Relaxed structures from a DFT study of the reaction C3H7O* + H* → iPrOH at a full inhibitor layer of isopropanol (bound by iPrOH + OH* → C3H7O* + H2O; 3.6 per nm²) on amorphous Al2O3 with 7.2 OH per nm²

They can include metastable forms and reference structures, such as a clean host or a free molecule. Learned potentials proposed many of the starting structures, and made any amorphous part.

A slab (Al36C9H30O60), relaxed in r2SCAN+rVV10 with the first 52 atoms held:
135
Lattice="10.3634 0 0 -0.0736 10.699 0 0 0 30" pbc="T T F"
H 0.559 4.656 6
H 9.607 0.713 6.199
H 5.632 10.403 6.731
O 0.467 5.129 6.829
O 9.748 10.666 6.761
H 9.216 6.821 7.071
O 5.081 10.394 7.52
H 5.85 3.325 7.611
H 1.074 0.032 7.696
O 8.667 6.339 7.703
O 9.895 2.857 7.856
O 7.309 9.059 7.923
O 7.394 1.112 8.008
O 5.21 2.731 8.013
O 2.407 3.369 8.13
Al 9.449 4.684 8.081
Al 1.776 5.05 8.104
O 2.843 6.349 8.106
Al 8.641 10.293 8.097
O 1.708 0.529 8.281
Al 1.059 2.227 8.485
Al 5.694 1.061 8.626
O 7.882 4.029 8.639
O 9.609 8.793 8.656
Al 8.473 2.212 8.85
Al 5.698 9.097 8.78
Al 8.071 7.672 8.858
O 3.776 9.044 9.201
Al 3.864 3.176 9.336
O 0.419 4.942 9.326
O 9.387 0.712 9.424
Al 3.141 7.388 9.432
O 4.031 1.361 9.509
O 6.329 7.542 9.528
Al 2.936 10.63 9.5
O 5.972 10.427 9.972
Al 6.879 4.149 10.114
O 0.801 2.328 10.245
O 5.134 4.168 10.174
Al 10.305 8.272 10.16
O 1.593 7.613 10.329
O 9.011 7.104 10.36
O 7.605 2.534 10.503
O 2.728 4.054 10.619
Al 0.226 0.58 10.739
O 4.096 6.629 10.674
Al 0.954 4.024 10.781
O 1.936 10.629 10.955
O 7.274 5.504 11.122
Al 5.875 6.843 11.183
O 9.971 9.604 11.252
Al 4.009 4.947 11.604
Al 5.841 10.091 11.633
Al 8.899 5.945 11.7
O 10.11 4.619 11.967
Al 8 1.72 12.057
Al 1.998 7.29 12.107
O 9.721 1.302 12.155
O 6.343 8.43 12.183
O 6.903 0.459 12.547
O 4.368 10.551 12.505
O 2.501 5.67 12.601
O 5.242 5.949 12.612
O 4.531 3.514 12.71
O 0.297 7.495 12.712
Al 2.536 10.431 12.692
Al 10.085 9.191 12.909
O 2.743 8.569 13.071
O 2.273 1.501 13.292
O 7.588 2.819 13.426
O 8.682 5.987 13.503
O 0.888 10.28 13.525
Al 0.4 1.27 13.665
Al 5.925 3.312 13.812
Al 7.059 8.547 13.848
Al 3.446 2.643 13.851
Al 9.899 4.527 13.877
O 8.806 8.668 13.971
Al 5.289 0.232 14.061
O 0.001 2.894 14.208
Al 5.135 6.155 14.312
Al 2.357 5.388 14.372
O 5.018 1.902 14.514
Al 9.998 7.151 14.492
O 0.656 5.653 14.63
O 9.283 0.805 14.756
O 6.507 7.164 14.765
O 6.556 9.987 14.806
Al 8.686 2.529 14.944
O 2.914 3.881 14.888
O 6.079 4.732 14.875
O 3.542 6.671 14.883
Al 2.849 8.385 14.948
O 3.808 10.05 14.921
Al 7.666 5.701 15.05
O 0.995 8.172 15.225
O 8.67 4.259 15.323
Al 7.985 10.665 15.67
O 8.86 6.825 15.938
H 3.785 10.12 15.896
O 7.591 1.682 16.201
H 0.917 8.353 16.171
H 8.547 7.663 16.335
O 3 8.639 16.737
H 6.187 3.067 16.775
O 8.403 9.514 16.89
H 5.144 0.867 16.991
H 5.528 7.859 16.959
C 6.765 2.265 17.243
H 3.324 6.728 17.435
H 10.227 0.751 17.553
H 0.676 9.919 17.562
C 3.499 7.775 17.732
C 5.819 1.212 17.775
H 8.36 3.569 17.884
C 5 7.973 17.907
C 10.278 10.504 18.086
H 6.373 0.357 18.169
C 8.96 9.75 18.179
C 7.667 2.844 18.315
H 9.786 7.763 18.344
H 5.199 8.983 18.279
H 5.21 1.623 18.582
H 5.413 7.259 18.625
H 8.242 2.052 18.801
H 8.255 10.367 18.758
H 1.695 7.842 18.926
C 9.106 8.419 18.893
H 8.138 7.92 18.964
C 2.763 8.03 19.039
H 0.374 0.028 19.084
H 7.069 3.349 19.076
H 2.896 9.073 19.34
H 3.141 7.387 19.837
H 9.502 8.558 19.901
